Relaxed structures: Al0.1875Ga0.8125As/In0.5Al0.4375Ga0.0625As on In0.375Al0.625As(001)

Each layer is strained to the substrate's lattice, and an alloy is one quasirandom cell.

Bulk Al0.1875Ga0.8125As, strained in its (001) plane (Al0.1875Ga0.8125As), relaxed in r2SCAN+rVV10:
{"group": "Pmm2", "cell": {"a": 8.235, "b": 8.235, "c": 10.99}, "sites": [["Al", "1a", 0, 0, 0.0625], ["Al", "1a", 0, 0, 0.5622], ["Al", "1b", 0, 0.5, 0.5623], ["As", "2e", 0.2499, 0, 0.6872], ["As", "2e", 0.2501, 0, 0.1872], ["As", "2f", 0.25, 0.5, 0.6871], ["As", "2f", 0.2502, 0.5, 0.1874], ["As", "2g", 0, 0.2499, 0.9377], ["As", "2g", 0, 0.25, 0.438], ["As", "2h", 0.5, 0.25, 0.9377], ["As", "2h", 0.5, 0.2501, 0.4376], ["Ga", "1b", 0, 0.5, 0.0624], ["Ga", "1c", 0.5, 0, 0.0626], ["Ga", "1c", 0.5, 0, 0.5626], ["Ga", "1d", 0.5, 0.5, 0.0625], ["Ga", "1d", 0.5, 0.5, 0.5627], ["Ga", "4i", 0.2501, 0.2499, 0.3125], ["Ga", "4i", 0.2503, 0.2502, 0.8125]]}

A superlattice of the two layers (15 Al, 48 As, 21 Ga and 12 In atoms), relaxed in r2SCAN:
96
Lattice="8.235 0 0 0 8.235 0 0 0 34.2318" pbc="T T T"
Ga 0.013 4.132 0.648
Al 0.015 8.217 0.636
Ga 4.104 4.132 0.68
Ga 4.105 8.22 0.654
As 6.182 4.136 2.022
As 2.055 8.232 2.036
As 6.181 8.216 2.005
As 2.052 4.12 2.052
Ga 2.057 2.056 3.413
Ga 6.178 2.056 3.38
Ga 2.057 6.179 3.419
Ga 6.178 6.179 3.412
As 4.124 2.059 4.774
As 8.227 2.058 4.783
As 4.119 6.177 4.787
As 8.233 6.178 4.797
Ga 4.12 0.003 6.157
Al 8.232 0.003 6.152
Ga 4.12 4.116 6.157
Al 8.232 4.116 6.152
As 2.055 0.002 7.522
As 6.179 0.001 7.526
As 2.057 4.116 7.525
As 6.177 4.118 7.528
Ga 2.06 2.058 8.903
Ga 6.175 2.058 8.903
Ga 2.059 6.178 8.904
Ga 6.175 6.178 8.904
As 4.118 2.052 10.273
As 8.234 2.057 10.284
As 4.119 6.184 10.277
As 8.233 6.18 10.288
Ga 4.12 4.115 11.629
Ga 4.119 0.004 11.664
Al 8.232 0.004 11.664
Ga 8.233 4.116 11.656
As 2.058 0.004 13.031
As 6.176 0.009 13.045
As 2.076 4.116 13.004
As 6.159 4.112 13.019
Ga 2.074 2.072 14.397
Ga 6.158 2.072 14.43
Ga 2.075 6.165 14.387
Ga 6.16 6.166 14.396
As 0.004 6.093 15.727
As 0.018 2.144 15.76
As 4.096 2.059 15.831
As 4.114 6.179 15.798
Al 0.02 4.134 17.191
Al 4.102 4.133 17.186
In 0.025 8.222 17.243
Al 4.1 8.221 17.199
As 6.175 4.12 18.509
As 6.058 0.004 18.641
As 2.065 4.209 18.591
As 2.187 8.146 18.724
Al 2.096 6.138 20.129
In 2.099 2.099 20.166
In 6.133 2.104 20.17
In 6.136 6.138 20.17
As 0.117 6.17 21.561
As -0.001 2.055 21.694
As 3.993 6.057 21.684
As 4.115 2.166 21.819
In 0.042 4.155 23.222
Al 4.081 4.155 23.224
In 0.043 8.188 23.219
In 4.08 8.19 23.218
As 6.072 4.225 24.644
As 2.174 4.12 24.763
As 6.177 8.125 24.76
As 2.062 0.001 24.878
Al 2.093 2.093 26.182
In 6.136 2.093 26.179
Al 2.088 6.144 26.173
Ga 6.135 6.136 26.172
As -0.001 6.055 27.485
As 0.108 2.174 27.596
As 4.107 6.17 27.61
As 4.001 2.06 27.721
Al 4.086 4.149 29.041
Al 0.033 4.152 29.026
In 0.039 8.196 28.996
Al 4.084 8.2 29.038
As 6.182 4.124 30.334
As 6.089 -0.001 30.416
As 2.057 4.241 30.46
As 2.153 8.117 30.544
In 2.071 2.083 31.964
In 6.163 2.085 31.965
Al 2.073 6.156 32.01
In 6.163 6.155 31.976
As 0 2.059 33.547
As 0.089 6.174 33.47
As 4.031 6.158 33.5
As 4.116 2.074 33.573
